Relaxed structures: Fm-3m Pt(111) on I-42d CuPN2(110)

7 cells of Pt(111) on 2 of CuPN2(110), with [1-21] along [1-11]; the film is strained by +4.6% and −1.8% in the plane and −1.8% along its normal. The learned potential PET-MAD placed the film on the substrate, for up to three pairs of terminations. DFT then relaxed up to 6 Å on each side of the interface, with the rest of the substrate held and the rest of the film rigid, and the same atoms of each slab alone.

The interface (Cu24N48P24Pt42), relaxed in r2SCAN+rVV10:
138
Lattice="4.9596 0 0 -1.9337 9.729 0 0 0 44.8" pbc="T T F"
N 1.181 3.248 6.847
N 0.215 8.112 6.847
Cu -0.231 2.076 7.14
Cu -1.198 6.941 7.14
N 4.012 0.342 7.614
N 3.045 5.206 7.614
P 1.591 4.457 7.704
P 0.624 9.322 7.704
N 1.547 0.503 8.645
N 0.58 5.368 8.645
Cu 2.034 2.503 8.65
Cu 1.067 7.367 8.65
P 3.985 4.859 8.918
P 3.018 9.724 8.918
N 3.899 3.24 9.185
N 2.933 8.104 9.185
N 4.368 0.812 10.239
N 3.401 5.677 10.239
P -0.482 2.437 10.48
Cu 1.509 4.848 10.463
P -1.449 7.302 10.48
Cu 0.542 9.713 10.463
N 1.1 2.829 10.713
N 0.134 7.694 10.713
N 3.575 2.841 11.8
N 2.608 7.706 11.8
Cu 0 0 12.034
P 1.996 2.432 12.034
Cu -0.967 4.864 12.034
P 1.03 7.297 12.034
N 1.908 0.814 12.3
N 0.941 5.678 12.3
N 1.425 3.246 13.341
N 0.458 8.111 13.341
P 2.48 0 13.607
Cu -0.483 2.432 13.607
P 1.513 4.864 13.607
Cu -1.45 7.297 13.607
N 4.05 0.402 13.873
N 3.083 5.267 13.873
N 1.57 0.402 14.914
N 0.603 5.267 14.914
P 0 0 15.18
Cu 1.996 2.432 15.18
P -0.967 4.864 15.18
Cu 1.03 7.297 15.18
N 3.904 3.246 15.447
N 2.938 8.111 15.447
N 4.388 0.814 16.487
N 3.421 5.678 16.487
Cu 2.48 0 16.754
P -0.483 2.432 16.754
Cu 1.513 4.864 16.754
P -1.45 7.297 16.754
N 1.087 2.834 17.02
N 0.12 7.699 17.02
N 3.566 2.834 18.061
N 2.6 7.699 18.061
Cu 0 0 18.327
P 1.996 2.432 18.327
Cu -0.967 4.864 18.327
P 1.03 7.297 18.327
N 1.908 0.814 18.593
N 0.941 5.678 18.593
N 1.425 3.246 19.634
N 0.458 8.111 19.634
Cu -0.474 2.43 19.874
P 1.506 4.869 19.912
Cu -1.439 7.288 19.89
P 0.556 9.727 19.897
N 4.064 0.407 20.146
N 3.084 5.264 20.155
N 1.59 0.386 21.218
N 0.598 5.286 21.226
P -1.922 9.695 21.448
Cu 2.014 2.425 21.486
P 3.984 4.852 21.476
Cu 0.938 7.316 21.545
N 3.946 3.219 21.689
N 2.892 8.076 21.686
N 4.42 0.768 22.772
N 3.343 5.635 22.773
P -0.419 2.409 23.011
P 3.39 7.259 23.046
Cu 0.581 9.712 23.149
Cu 1.496 4.847 23.161
N 1.136 2.858 23.313
N -0.016 7.732 23.355
N 3.635 2.784 24.266
N 2.428 7.677 24.292
Cu -1.753 9.569 24.585
P 2.079 2.428 24.654
P 0.87 7.185 24.693
N 1.851 0.804 24.84
N 0.613 5.553 24.76
Cu 3.68 4.762 24.87
Pt 2.295 3.395 26.683
Pt 2.369 0.673 26.831
Pt 0.3 5.062 26.77
Pt 0.388 7.771 26.784
Pt -0.174 2.11 26.865
Pt 2.845 6.323 26.898
Pt 2.909 9.083 26.983
Pt 4.127 3.632 28.967
Pt 1.772 4.932 29.044
Pt 3.964 0.802 29.102
Pt 1.53 2.177 29.096
Pt -0.581 6.362 29.116
Pt 1.963 7.696 29.146
Pt -0.427 9.114 29.138
Pt 0.668 0.839 31.325
Pt 3.213 2.24 31.264
Pt 0.804 3.62 31.283
Pt 3.381 4.981 31.265
Pt 1.007 6.377 31.315
Pt -1.381 7.777 31.334
Pt 1.166 9.177 31.3
Pt 2.315 0.875 33.495
Pt -0.087 2.265 33.495
Pt 2.471 3.654 33.495
Pt 0.069 5.044 33.495
Pt 2.627 6.434 33.495
Pt 0.225 7.824 33.495
Pt 2.783 9.214 33.495
Pt 3.947 0.925 35.699
Pt 1.545 2.315 35.699
Pt 4.103 3.705 35.699
Pt 1.701 5.095 35.699
Pt -0.701 6.485 35.699
Pt 1.857 7.874 35.699
Pt -0.545 9.264 35.699
Pt 0.612 0.991 37.938
Pt 3.17 2.381 37.938
Pt 0.768 3.77 37.938
Pt 3.326 5.16 37.938
Pt 0.924 6.55 37.938
Pt -1.478 7.94 37.938
Pt 1.08 9.33 37.938

The strained slab of Fm-3m Pt(111) alone (Pt42), relaxed in r2SCAN+rVV10:
42
Lattice="4.9596 0 0 -1.9337 9.729 0 0 0 25.6" pbc="T T F"
Pt 2.391 0.722 7.286
Pt -0.012 2.111 7.287
Pt 2.547 3.502 7.286
Pt 0.145 4.891 7.287
Pt 2.704 6.282 7.287
Pt 0.304 7.673 7.286
Pt 2.86 9.061 7.286
Pt 4.011 0.772 9.528
Pt 1.61 2.162 9.527
Pt 4.168 3.552 9.528
Pt 1.766 4.942 9.528
Pt -0.635 6.332 9.527
Pt 1.922 7.721 9.528
Pt -0.481 9.111 9.528
Pt 0.68 0.821 11.72
Pt 3.238 2.211 11.72
Pt 0.836 3.6 11.72
Pt 3.394 4.99 11.72
Pt 0.992 6.38 11.721
Pt -1.41 7.77 11.72
Pt 1.148 9.16 11.72
Pt 2.31 0.864 13.904
Pt -0.092 2.254 13.904
Pt 2.466 3.644 13.904
Pt 0.064 5.034 13.904
Pt 2.622 6.423 13.904
Pt 0.22 7.813 13.904
Pt 2.778 9.203 13.904
Pt 3.942 0.914 16.108
Pt 1.54 2.304 16.108
Pt 4.098 3.694 16.108
Pt 1.696 5.084 16.108
Pt -0.706 6.474 16.108
Pt 1.852 7.864 16.108
Pt -0.55 9.254 16.108
Pt 0.607 0.98 18.347
Pt 3.165 2.37 18.347
Pt 0.763 3.76 18.347
Pt 3.321 5.15 18.347
Pt 0.919 6.54 18.347
Pt -1.483 7.929 18.347
Pt 1.075 9.319 18.347
